Relaxed surfaces of K4W3Mo3O20 (P21)

Miller indices refer to the conventional cell with roughly a = 12.8 Å, b = 7.6 Å, c = 9.0 Å, beta = 90.1°. A slab's termination, or an adsorbate's site, needn't be the most stable one. Unless it was free, the lattice is the bulk crystal's, which may come from another functional.

A (120) slab (24 K, 18 Mo, 120 O and 18 W atoms), relaxed in r2SCAN+rVV10+U with the first 68 atoms held:
180
Lattice="9.0197 0 0 -0.0409 26.6259 0 0 0 26.4349" pbc="T T F"
O 1.121 26.194 11.286
K 0.715 6.34 11.388
O 5.654 6.458 11.384
O 1.165 12.858 11.399
O 5.662 13.43 11.408
O 1.117 19.83 11.428
K 5.176 19.982 11.429
O 5.664 0.073 11.533
O 7.513 15.409 11.761
W 5.815 15.08 11.93
O 3.585 15.317 11.934
Mo 1.37 21.443 11.905
W 5.833 1.738 11.995
K 4.132 8.521 12.038
O 3.062 21.707 11.962
O 3.602 1.942 12.126
O 7.802 8.655 12.067
O 8.141 21.944 12.062
O 7.533 1.91 12.314
O 1.466 3.853 12.282
O 5.394 3.836 12.478
W 3.164 4.037 12.603
O 0.817 10.448 12.6
O 5.897 10.701 12.646
O 1.157 23.738 12.592
K 4.826 23.866 12.64
Mo 7.588 10.953 12.742
O 5.377 17.096 12.672
W 3.146 17.339 12.674
O 1.446 17.021 12.847
O 3.317 5.705 13.065
K 3.783 12.438 13.139
O 7.841 12.566 13.221
O 3.315 18.987 13.194
O 3.305 25.952 13.217
O 7.817 19.545 13.261
K 8.244 26.049 13.285
O 7.814 6.19 13.369
O 5.968 21.507 13.594
Mo 3.087 0.935 13.698
O 1.398 1.185 13.769
O 5.343 1.453 13.848
W 7.672 7.858 13.844
K 0.313 14.672 13.797
Mo 7.642 21.172 13.773
O 0.872 21.423 13.769
O 5.683 14.78 13.852
O 0.865 8.05 13.961
O 2.99 9.979 14.123
O 5.97 8.047 14.165
O 8.086 9.954 14.316
O 3.296 3.241 14.378
K 8.665 3.361 14.391
O 3.636 16.568 14.382
Mo 1.316 10.163 14.455
O 7.581 16.836 14.462
Mo 5.891 17.084 14.539
O 8.093 23.213 14.51
W 1.286 23.438 14.516
O 2.988 23.104 14.682
O 1.142 11.805 14.914
K 0.694 18.577 15.016
O 5.633 18.695 15.012
O 1.144 25.095 15.027
O 5.642 25.667 15.036
O 1.138 5.441 15.056
K 5.196 5.594 15.057
O 5.643 12.311 15.161
O 0.954 8.624 7.051
O 5.711 15.107 7.21
O 7.119 3.08 7.473
O 4.021 3.57 7.564
O 5.184 1.168 7.855
O 4.879 18.06 7.876
K 5.333 7.551 7.975
O 1.752 18.439 8.185
W 5.648 2.772 8.281
O 3.172 9.491 8.318
Mo 1.446 9.481 8.425
W 5.648 16.376 8.361
O 3.056 6.344 8.499
O 8.127 9.759 8.541
O 3.452 16.241 8.59
O 7.694 23.131 8.643
O 7.307 16.778 8.666
K 4.14 22.657 8.801
W 3.226 4.665 8.888
W 3.283 18.38 8.935
O 1.625 4.019 8.957
O 1.201 11.346 8.989
O 5.769 24.947 9.009
O 7.866 0.107 9.067
O 5.46 4.815 9.092
O 0.599 24.777 9.056
O 3.686 20.044 9.271
Mo 7.471 25.064 9.305
K 4.86 11.506 9.429
O 7.814 7.267 9.612
O 3.273 13.625 9.591
K 8.345 13.837 9.652
O 7.645 20.408 9.69
K 3.74 26.598 9.674
Mo 7.622 8.933 10.017
O 5.893 9.179 10.008
O 1.023 8.937 10.145
Mo 3.002 15.225 10.098
O 5.321 15.718 10.116
O 5.809 2.525 10.189
O 1.309 15.488 10.172
W 7.651 22.073 10.158
K 0.169 2.194 10.265
O 0.757 22.423 10.361
O 2.94 24.301 10.451
O 5.971 22.329 10.632
O 3.629 4.431 10.713
O 3.228 17.684 10.713
K 8.729 17.792 10.674
Mo 1.244 24.564 10.713
O 7.66 4.598 10.904
Mo 5.973 4.854 10.93
O 8.151 10.968 10.894
W 1.292 11.209 10.889
O 7.843 24.539 10.985
O 2.987 10.831 11.125
O 7.523 1.052 15.323
O 3.639 0.94 15.547
Mo 1.455 7.048 15.512
O 3.142 7.317 15.512
O 3.381 13.991 15.454
W 5.83 0.683 15.563
O 8.134 7.48 15.738
W 5.74 13.967 15.725
K 4.186 20.731 15.736
O 7.724 20.831 15.734
O 1.455 16.197 15.814
O 7.451 14.218 16.012
O 5.284 16.086 16.074
K 4.686 9.684 16.154
O 5.814 23.01 16.248
O 5.507 2.936 16.279
O 1.297 9.361 16.253
W 3.132 16.447 16.287
O 0.79 22.791 16.328
Mo 7.509 23.279 16.345
W 3.15 2.943 16.41
O 1.407 2.699 16.456
K 8.235 11.908 16.733
O 3.14 18.113 16.75
O 3.316 4.631 16.828
K 3.834 24.667 16.768
O 7.764 24.882 16.858
K 0.351 0.388 17.04
Mo 2.997 13.434 17.135
O 8.212 18.479 17.163
O 3.311 11.753 17.328
O 5.71 0.536 17.445
O 0.966 7.071 17.351
O 1.299 13.568 17.434
O 5.1 13.728 17.408
Mo 7.688 7.174 17.541
O 6.074 7.726 17.453
W 7.793 20.141 17.508
K 8.657 15.861 17.656
O 3.187 15.397 17.795
O 2.786 21.795 17.785
O 3.654 2.134 17.93
O 7.612 5.504 17.9
O 7.937 22.265 17.86
Mo 5.91 2.423 18.032
O 7.633 2.373 18.124
Mo 1.136 22.143 18.094
W 1.078 9.093 18.151
O 6.264 20.056 18.264
K 0.97 4.441 18.439
O 0.562 10.691 18.556
O 0.38 20.456 18.555
O 8.465 8.279 18.851
O 2.531 8.831 19.006
O 1.154 23.38 19.249
O 5.475 3.337 19.387

A (010) slab (16 K, 12 Mo, 80 O and 12 W atoms), relaxed in r2SCAN+rVV10+U with the first 44 atoms held:
120
Lattice="9.0197 0 0 -0.0204 12.7638 0 0 0 31.2545" pbc="T T F"
O 3.346 3.224 13.723
Mo 3.087 4.903 13.727
O 1.398 5.163 13.724
O 5.343 5.442 13.723
O 3.296 7.307 13.723
K 8.665 7.426 13.701
O 1.138 9.609 13.748
K 5.196 9.756 13.706
Mo 1.391 11.292 13.747
O 3.082 11.561 13.727
O 1.198 0.923 13.753
K 4.867 1.06 13.763
K 8.284 3.335 13.76
O 8.162 11.817 13.754
O 7.534 5.466 15.324
O 5.988 11.833 15.348
O 5.682 3.468 15.548
O 3.606 5.426 15.516
O 0.893 11.802 15.54
W 5.835 5.198 15.579
O 7.837 9.857 15.587
Mo 7.663 11.563 15.614
O 8.134 0.965 15.741
W 1.327 1.182 15.683
O 1.185 2.916 15.702
O 5.398 7.342 15.718
W 3.166 7.575 15.65
O 3.336 9.303 15.68
O 3.029 0.91 15.937
O 1.466 7.32 15.906
O 0.837 0.947 17.538
O 5.917 1.203 17.511
Mo 7.609 1.472 17.531
K 3.803 3.008 17.49
O 7.862 3.155 17.532
K 0.334 5.338 17.485
O 5.703 5.457 17.507
O 3.657 7.322 17.507
O 7.601 7.601 17.508
Mo 5.912 7.861 17.511
K 0.715 9.428 17.544
O 5.654 9.54 17.507
K 4.132 11.704 17.547
O 7.802 11.841 17.537
O 1.543 2.174 7.187
O 6.478 11.559 7.177
O 0.558 11.972 7.2
O 8.297 9.751 8.041
Mo 7.92 11.412 8.031
W 1.283 0.74 8.092
O 8.134 0.868 8.215
O 2.879 0.161 8.476
O 5.609 9.239 9.552
K 4.012 2.861 9.718
O 7.768 3.161 9.816
O 5.914 1.115 9.868
O 0.871 1.175 9.901
Mo 7.596 1.468 9.903
O 7.587 7.423 9.869
O 7.799 11.725 9.945
O 3.819 7.303 10.017
O 5.7 5.566 10.109
Mo 5.902 7.664 10.166
K 0.678 9.273 10.197
K 4.285 11.513 10.161
K 0.235 5.271 10.271
O 2.983 0.959 11.532
O 1.479 7.238 11.51
O 8.138 0.952 11.679
W 3.188 7.557 11.716
Mo 1.321 1.236 11.847
O 3.279 9.308 11.756
O 1.132 2.938 11.855
O 5.68 3.32 11.869
W 5.831 5.053 11.871
O 5.569 7.556 11.947
O 7.766 9.826 11.94
W 7.694 11.566 11.903
O 0.855 11.809 11.935
O 3.66 5.423 11.951
O 7.529 5.345 12.211
O 6 11.891 12.157
O 3.034 1.017 19.044
O 1.49 7.28 19.101
O 8.164 0.961 19.309
O 1.215 3.07 19.34
O 5.382 7.322 19.325
O 3.289 9.317 19.329
O 1.067 11.576 19.303
Mo 1.363 1.352 19.379
O 5.636 3.439 19.42
W 5.82 5.165 19.424
W 3.183 7.582 19.359
O 7.789 9.85 19.492
W 7.697 11.601 19.535
O 3.618 5.433 19.568
O 7.512 5.424 19.716
O 5.989 11.914 19.754
K 4.783 1.13 20.973
O 1.184 0.853 21.11
K 8.788 7.596 21.12
K 5.153 9.946 21.12
Mo 1.366 11.468 21.081
O 8.344 11.84 21.247
Mo 3.049 4.891 21.329
O 3.255 7.399 21.319
O 3.258 3.206 21.415
K 8.461 3.429 21.406
O 1.363 5.209 21.357
O 5.37 5.242 21.352
O 3.034 11.776 21.429
O 1.127 9.861 21.634
O 7.352 6.218 22.85
O 3.58 5.494 23.02
W 5.76 5.612 23.186
W 3.394 7.684 23.231
O 3.819 9.356 23.224
O 6.006 4.145 24.039
O 5.011 7.099 24.122
O 1.914 7.575 24.072

A (110) slab (16 K, 12 Mo, 80 O and 12 W atoms), relaxed in r2SCAN+rVV10+U with the first 50 atoms held:
120
Lattice="9.0197 0 0 -0.0204 14.8388 0 0 0 29.7055" pbc="T T F"
O 5.897 11.047 12.202
Mo 7.588 11.268 12.357
O 7.534 0.99 12.496
W 5.835 0.63 12.579
O 3.606 0.858 12.641
W 7.672 7.998 12.669
O 0.865 8.155 12.829
O 5.97 8.103 13.026
K 3.783 12.611 13.105
O 7.841 12.715 13.216
O 1.138 5.358 13.253
K 5.196 5.505 13.292
O 2.99 9.986 13.458
O 8.086 9.915 13.64
O 5.398 2.403 13.791
Mo 1.316 10.083 13.825
O 1.466 2.288 13.942
W 3.166 2.638 13.852
Mo 1.391 6.806 14.11
O 3.082 7.048 14.231
K 0.313 14.617 14.29
O 8.162 7.253 14.385
O 5.683 14.707 14.369
O 1.142 11.564 14.671
O 3.336 4.109 14.759
O 7.837 4.634 14.962
O 5.643 11.993 15.035
O 3.657 1.473 15.32
O 1.177 8.863 15.337
K 4.847 8.975 15.416
O 7.601 1.713 15.464
Mo 5.912 1.935 15.598
O 5.988 6.455 15.764
Mo 7.663 6.086 15.855
O 0.893 6.33 15.913
W 5.813 13.494 15.89
O 3.581 13.66 16.067
O 7.512 13.583 16.241
K 0.715 3.266 16.427
O 5.654 3.381 16.451
O 3.325 10.857 16.485
K 8.264 10.934 16.574
O 1.466 0.636 16.685
O 5.394 0.572 16.871
W 3.164 0.736 17.041
O 8.113 7.885 17.069
W 1.307 8.101 17.129
O 3.008 7.738 17.209
Mo 3.067 12.299 17.344
O 1.377 12.524 17.475
O 5.907 3.895 8.13
O 5.859 1.048 8.225
K 0.261 3.455 8.192
O 8.381 8.404 8.498
O 6.498 10.356 8.558
O 3.968 5.355 8.938
O 0.575 10.749 8.851
O 7.779 5.507 9.02
W 5.878 2.423 9.249
Mo 6.072 5.563 9.314
Mo 7.921 9.837 9.292
O 5.747 7.246 9.484
O 3.808 2.758 9.588
O 7.559 2.441 9.8
O 3.488 14.8 9.921
K 7.926 14.544 10.049
O 1.595 4.499 10.098
K 0.815 6.922 10.16
O 2.913 11.126 10.409
W 1.25 11.624 10.378
O 1.246 13.348 10.361
W 3.295 4.68 10.483
O 8.07 11.665 10.562
Mo 3.184 1.356 10.806
O 1.472 1.563 10.774
O 5.643 4.594 10.781
O 5.393 1.673 11.047
K 4.337 8.926 11.09
O 7.76 9.179 11.104
O 3.323 6.158 11.434
O 7.79 6.506 11.787
O 5.686 13.928 11.794
O 3.341 3.386 12.077
K 8.714 3.423 12.08
O 0.842 10.94 12.099
K 4.157 5.305 17.611
O 7.858 5.345 17.628
O 5.353 12.655 17.622
O 3.299 2.226 17.917
O 1.188 9.656 17.898
O 7.843 2.586 18.267
O 3.22 14.384 18.606
K 8.831 14.635 18.619
O 0.866 7.077 18.666
O 1.151 4.145 18.915
O 5.979 7.143 18.92
Mo 7.691 7.381 18.897
O 3.548 11.908 19.141
W 7.815 4.066 19.219
O 5.736 10.195 19.272
W 5.767 11.917 19.319
O 7.432 12.394 19.31
K 5.323 1.842 19.576
O 6.115 4.239 19.605
K 3.37 9.054 19.64
O 7.988 8.778 19.794
O 3.014 6.34 19.926
O 8.304 5.978 20.118
O 1.277 1.499 20.177
Mo 1.563 3.185 20.383
W 3.429 13.711 20.404
Mo 1.356 6.338 20.494
O 3.266 3.283 20.703
O 8.5 3.382 20.764
O 5.072 12.754 20.863
O 3.962 0.321 21.183
O 1.988 13.229 21.177
K 4.812 5.344 21.478
O 1.3 7.706 21.496
O 1.381 4.869 21.581

A (121) slab (32 K, 24 Mo, 160 O and 24 W atoms), relaxed in r2SCAN+rVV10+U with the first 110 atoms held:
240
Lattice="15.641 0 0 -5.2146 16.5525 0 0 0 30.1469" pbc="T T F"
O 8.728 2.699 12.136
O 10.322 10.248 12.214
O -1.695 11.049 12.227
O 0.289 6.705 12.271
O 1.008 11.463 12.279
K 8.36 14.898 12.32
O 5.274 14.732 12.398
Mo 10.22 1.961 12.546
O 2.439 14.43 12.523
Mo 8.211 6.002 12.601
W -0.197 10.252 12.616
O 2.344 1.469 12.689
O 5.126 2.227 12.738
K -0.257 13.814 12.816
O 9.731 5.325 12.945
O 7.556 9.843 12.866
O 15.186 0.983 12.974
K 12.376 5.335 12.985
W 9.559 8.995 13.146
O 4.764 9.337 13.083
W 4.352 0.745 13.212
K 4.163 4.789 13.196
O 7.023 4.908 13.161
O 1.313 8.784 13.21
O 9.115 0.172 13.383
O 11.727 0.579 13.399
K 11.478 12.492 13.491
W -4.345 16.549 13.517
O 10.882 7.98 13.632
W 6.076 8.312 13.577
O -1.3 8.561 13.55
O 8.618 12.394 13.567
K 3.265 12.003 13.812
O 5.91 11.976 13.78
O 0.449 16.3 13.759
K 0.257 3.471 13.879
O 8.084 7.465 13.861
O 10.532 15.063 13.994
O -2.343 15.829 14.043
Mo 7.43 11.303 14.131
O 13.202 2.874 14.209
Mo 0.208 7.063 14.178
W 5.411 15.387 14.231
O 10.367 2.597 14.381
K 7.281 2.437 14.472
O -0.981 5.865 14.495
O 1.7 6.3 14.539
O 5.302 7.064 14.506
O -0.289 10.625 14.511
O -3.244 10.308 14.666
O 6.908 14.607 14.653
O 9.271 9.914 14.841
Mo 12.445 1.517 14.929
O 3.861 1.368 14.979
O 4.205 14.408 15.019
O 6.566 9.387 15.112
O 0.981 12.922 15.121
Mo -2.017 9.259 15.204
O 1.156 0.841 15.251
O 13.672 0.47 15.469
O -1.7 12.705 15.501
O 10.717 0.159 15.636
O 5.108 3.702 15.58
O 8.733 4.503 15.593
O 11.436 4.917 15.644
K 3.147 8.352 15.686
O 0.061 8.185 15.763
O 12.866 7.884 15.888
Mo -0.208 11.968 15.912
W 10.23 3.706 15.981
Mo -2.216 16.008 15.967
O 7.557 11.475 16.054
O 10.339 12.233 16.104
O 2.343 3.297 16.231
K 10.171 7.268 16.181
O 4.759 10.989 16.34
O -0.697 15.331 16.311
O -0.449 2.791 16.449
K 1.948 15.341 16.351
W 4.345 2.449 16.511
O -3.405 14.915 16.526
O 11.741 2.238 16.575
W 9.565 10.751 16.577
K 9.376 14.796 16.561
O -1.313 10.178 16.748
O 1.3 10.585 16.765
W 0.863 1.766 16.942
O 9.128 2.015 16.916
O 3.405 5.848 16.932
K 6.265 5.946 16.856
W 6.082 10.003 16.882
O 5.669 1.434 16.997
O 0.697 5.43 17.146
O 10.877 9.754 17.124
O 2.87 0.919 17.226
K 13.693 5.457 17.177
K 5.47 13.477 17.244
O 5.319 8.517 17.359
O 8.085 9.282 17.408
Mo 10.636 0.517 17.544
Mo 2.216 4.756 17.496
W 0.197 8.841 17.596
O 2.775 12.881 17.574
O -0.061 12.603 17.747
K -3.147 12.444 17.837
O 0.089 0.518 17.871
O 10.139 4.078 17.876
O 4.233 15.871 17.86
O 6.913 16.306 17.905
O 1.695 8.061 18.018
O -0.258 7.207 7.838
O 12.599 7.229 8.009
O 9.388 0.493 8.107
O 13.307 4.624 8.056
O 1.218 9.691 8.31
O -1.445 14.31 8.417
Mo -1.778 6.209 8.502
O 5.174 0.208 8.813
K 11.086 3.614 8.756
O 7.474 7.26 8.827
O -4.019 13.899 8.776
O -1.436 9.386 8.865
K 2.731 4.78 9.018
Mo 0.086 8.647 9.027
O 11.853 0.971 9.168
O 0.08 4.895 9.206
O 9.749 8.884 9.158
O 10.337 6.16 9.306
O 6.042 14.765 9.28
W 5.226 16.52 9.352
O 4.947 7.824 9.459
O -3.419 11.452 9.512
O -0.769 11.955 9.471
Mo -2.276 12.758 9.455
O -2.845 16.276 9.604
W 9.166 7.355 9.719
W -0.844 15.508 9.68
K 9.684 11.618 9.812
K 1.732 12.131 9.759
O 9.772 15.846 9.796
O 5.369 5.145 9.868
O 1.289 7.226 10.028
O 3.418 2.363 10.135
W 6.107 6.705 10.068
K 6.066 2.415 10.164
W -4.477 14.892 10.213
O 0.758 1.889 10.349
O -1.632 6.554 10.293
O 3.842 15.128 10.252
O 0.434 14.55 10.399
K 5.318 10.149 10.643
O 4.297 12.486 10.57
K 13.892 1.84 10.68
O 7.971 5.814 10.724
Mo 2.268 1.243 10.773
K 12.525 9.09 10.769
Mo 5.439 13.749 10.778
O 2.807 9.465 10.906
O -2.368 13.823 10.905
O 9.979 0.674 11.042
W 0.092 5.252 10.954
O 0.045 9.205 11.026
O 6.921 12.897 10.965
O 10.435 13.664 11.258
O 7.091 0.361 11.36
O 1.622 4.541 11.466
O -1.14 16.512 11.492
O 9.177 7.823 11.56
Mo 2.007 8.085 11.556
O 11.397 2.864 11.684
O -1.105 4.214 11.72
O 6.296 7.374 11.842
O -3.872 15.967 11.782
Mo 3.103 15.857 11.855
O 3.253 6.992 12.02
O 7.154 3.787 18.125
O 4.13 3.38 18.25
O 9.086 11.337 18.31
Mo 2.112 11.468 18.272
O 11.546 6.621 18.4
O 1.253 2.927 18.529
O -0.997 7.905 18.454
Mo 8.396 2.68 18.572
O 8.821 6.257 18.589
O 6.354 10.794 18.601
O 3.338 10.411 18.764
O 10.395 13.652 18.826
O 10.366 1.569 19.126
Mo 10.343 5.596 19.125
O 0.416 10.123 19.093
O 7.597 1.272 19.158
O 7.583 13.483 19.186
O -1.722 14.401 19.185
Mo 8.166 9.511 19.323
K 5.071 0.609 19.445
K 13.599 1.701 19.42
O 2.455 4.933 19.375
K 12.2 8.992 19.428
W -0.207 13.557 19.38
O 0.919 14.865 19.58
O 9.682 8.875 19.744
O 4.781 12.766 19.683
O 12.106 4.256 19.814
K 4.36 8.329 19.911
O 1.388 12.216 19.871
W 9.687 12.419 19.876
W 4.326 4.049 20.023
O 7.023 8.383 19.962
O 9.073 3.476 20.136
O 5.046 5.618 20.224
O 11.098 11.478 20.279
K -4.44 15.675 20.255
W 1.275 3.377 20.371
W 6.056 11.807 20.404
K 3.467 15.189 20.427
O 8.058 11.034 20.489
O 5.498 2.943 20.631
Mo 7.487 14.554 20.632
O 5.986 15.369 20.575
O 8.646 15.845 20.58
O 0.088 4.555 20.782
Mo 0.011 10.798 20.825
O 0.7 1.839 20.923
O 10.303 5.876 20.858
O -0.796 12.554 20.892
K 7.657 5.885 21.031
O -1.353 9.777 21.048
W 10.33 2.106 21.09
K -0.695 7.062 21.187
O 11.895 1.399 21.257
O 2.967 3.478 21.263
O 5.249 10.557 21.271
O 9.234 13.4 21.317
Mo 12.212 4.556 21.604
O 6.651 13.012 21.669
O 9.225 1.028 21.849
O 12.711 6.165 22.035
O 1.109 10.332 22.017
O 13.495 3.577 22.125
O 10.677 3.57 22.258
